Relaxed structures: In0.375Ga0.625N/Al0.5625Ga0.4375N on ZnO(0001)

Each layer is strained to the substrate's lattice, and an alloy is one quasirandom cell.

A superlattice of the two layers (Al14Ga26In8N48), relaxed in r2SCAN:
96
Lattice="6.456 0 0 -3.228 5.5911 0 0 0 31.4278" pbc="T T T"
N 1.733 0.887 0.666
N 4.752 0.888 0.735
N 3.24 3.717 0.738
N 0.014 3.837 0.709
In 0.027 1.851 1.411
Ga 3.231 1.856 1.416
Ga -1.607 4.681 1.365
Ga 1.634 4.67 1.389
N -1.695 4.733 3.326
N 3.233 1.859 3.417
N 1.724 4.722 3.36
N 0.024 1.76 3.52
Ga 3.257 3.739 4.03
Ga 1.628 0.917 4.114
Ga 4.855 0.936 4.085
In 0 3.761 4.1
N 3.338 3.688 6.003
N 1.619 0.917 6.117
N 4.856 1.022 6.051
N -0.075 3.684 6.205
Ga 3.248 1.876 6.692
Ga -0.003 1.867 6.776
Ga -1.612 4.643 6.786
In 1.655 4.656 6.838
N 3.228 1.89 8.621
N -0.008 1.97 8.764
N -1.548 4.601 8.751
N 1.537 4.602 8.951
In 1.633 0.938 9.546
Ga -0.028 3.734 9.531
In 4.813 0.969 9.606
In 3.254 3.696 9.664
N -0.032 3.84 11.575
N 1.708 0.892 11.706
N 4.719 0.9 11.745
N 3.215 3.713 11.823
Ga 1.58 4.67 12.347
In -0.007 1.883 12.394
Ga -1.62 4.676 12.365
Ga 3.208 1.851 12.452
N -1.715 4.724 14.334
N 1.682 4.718 14.327
N 3.211 1.858 14.433
N -0.014 1.761 14.512
Ga 3.212 3.743 15.023
Ga 1.602 0.921 15.096
Ga 4.823 0.918 15.089
In -0.016 3.759 15.112
N 3.219 3.688 17.017
N 1.607 0.96 17.079
N 4.826 0.961 17.083
N -0.013 3.687 17.23
Al -0.009 1.842 17.693
Al 3.215 1.865 17.654
Ga -1.646 4.661 17.711
Ga 1.625 4.657 17.704
N 0.029 1.863 19.592
N 3.183 1.888 19.561
N 1.622 4.614 19.652
N -1.636 4.655 19.666
Al 1.612 0.931 20.185
Ga 4.829 0.934 20.192
Al -0.007 3.715 20.177
Al 3.223 3.713 20.217
N 1.652 0.911 22.073
N 4.8 0.913 22.137
N 3.227 3.714 22.114
N -0.005 3.759 22.077
Ga 0.007 1.86 22.684
Al 3.216 1.857 22.692
Al 1.608 4.649 22.67
Al -1.613 4.66 22.668
N 0.037 1.838 24.63
N 3.188 1.836 24.583
N -1.613 4.703 24.571
N 1.611 4.657 24.561
Al 1.618 0.927 25.21
Ga 4.837 0.928 25.208
Ga -0.003 3.728 25.199
Ga 3.23 3.724 25.182
N 1.618 0.968 27.118
N 3.234 3.686 27.131
N 4.846 0.97 27.176
N 0 3.686 27.151
Al 0.012 1.86 27.741
Al 3.225 1.864 27.722
Ga -1.615 4.659 27.74
Ga 1.622 4.651 27.739
N 3.197 1.894 29.613
N 0.046 1.886 29.653
N 1.628 4.614 29.686
N -1.613 4.656 29.698
Al 1.643 0.931 30.22
Ga 4.828 0.932 30.227
Al 0.008 3.742 30.247
Al 3.236 3.717 30.255

A superlattice of the two layers (Al15Ga25In8N48), relaxed in r2SCAN:
96
Lattice="6.456 0 0 -3.228 5.5911 0 0 0 31.4278" pbc="T T T"
N -1.7 4.732 0.623
N 0.022 1.758 0.696
N 3.228 1.864 0.702
N 1.722 4.719 0.654
Ga 4.86 0.941 1.343
Ga 3.254 3.742 1.33
Ga 1.617 0.924 1.378
In -0.002 3.741 1.36
N 4.866 1.035 3.311
N 3.337 3.694 3.293
N 1.614 0.928 3.383
N -0.073 3.686 3.468
Ga 3.251 1.879 3.96
Ga -0.001 1.874 4.056
Ga -1.608 4.65 4.054
In 1.651 4.67 4.106
N 3.239 1.888 5.893
N -0.004 1.973 6.042
N -1.539 4.603 6.021
N 1.542 4.606 6.221
In 1.64 0.94 6.814
Ga -0.02 3.738 6.809
In 4.82 0.969 6.89
In 3.26 3.699 6.933
N -0.019 3.838 8.854
N 1.719 0.89 8.973
N 4.732 0.897 9.032
N 3.225 3.713 9.099
Ga -1.607 4.676 9.638
Ga 1.59 4.666 9.638
Ga 3.215 1.849 9.726
In 0.009 1.882 9.672
N -1.701 4.724 11.603
N 1.689 4.71 11.628
N 3.212 1.852 11.707
N 0.007 1.755 11.79
Ga 3.238 3.733 12.292
Ga 1.613 0.911 12.39
Ga 4.833 0.93 12.354
In -0.022 3.747 12.405
N 4.834 1.029 14.323
N 3.332 3.672 14.272
N 1.615 0.913 14.389
N -0.096 3.675 14.516
Ga 3.231 1.871 15.008
Ga -0.01 1.841 15.053
Ga -1.64 4.649 15.077
In 1.654 4.659 15.08
N 0.025 1.864 17.041
N 3.184 1.887 17.006
N -1.639 4.65 17.065
N 1.615 4.608 17.208
Al 1.61 0.923 17.617
Al -0.023 3.712 17.646
Ga 4.827 0.943 17.662
Al 3.231 3.709 17.68
N 1.65 0.904 19.517
N -0.021 3.751 19.544
N 4.797 0.917 19.606
N 3.235 3.707 19.577
Ga 0.005 1.854 20.148
Al 1.605 4.644 20.115
Al -1.618 4.657 20.137
Al 3.213 1.854 20.155
N 3.181 1.833 22.047
N -1.618 4.702 22.037
N 1.608 4.653 22.014
N 0.035 1.834 22.095
Ga 3.224 3.722 22.648
Al 1.615 0.924 22.677
Ga 4.832 0.923 22.668
Ga -0.005 3.727 22.66
N 1.615 0.966 24.583
N 4.841 0.968 24.637
N -0.003 3.686 24.612
N 3.23 3.686 24.602
Al 0.008 1.86 25.197
Al 3.221 1.86 25.189
Ga -1.615 4.66 25.208
Ga 1.615 4.651 25.208
N 0.042 1.886 27.101
N 3.192 1.888 27.083
N 1.619 4.615 27.159
N -1.611 4.658 27.172
Al 1.625 0.94 27.693
Ga 4.838 0.941 27.697
Al 0.005 3.724 27.722
Al 3.232 3.716 27.713
N 1.667 0.922 29.58
N 4.807 0.921 29.643
N 3.235 3.717 29.611
N 0.01 3.769 29.625
Ga 0.019 1.846 30.194
Al 3.227 1.867 30.215
Al -1.622 4.677 30.17
Al 1.641 4.666 30.192
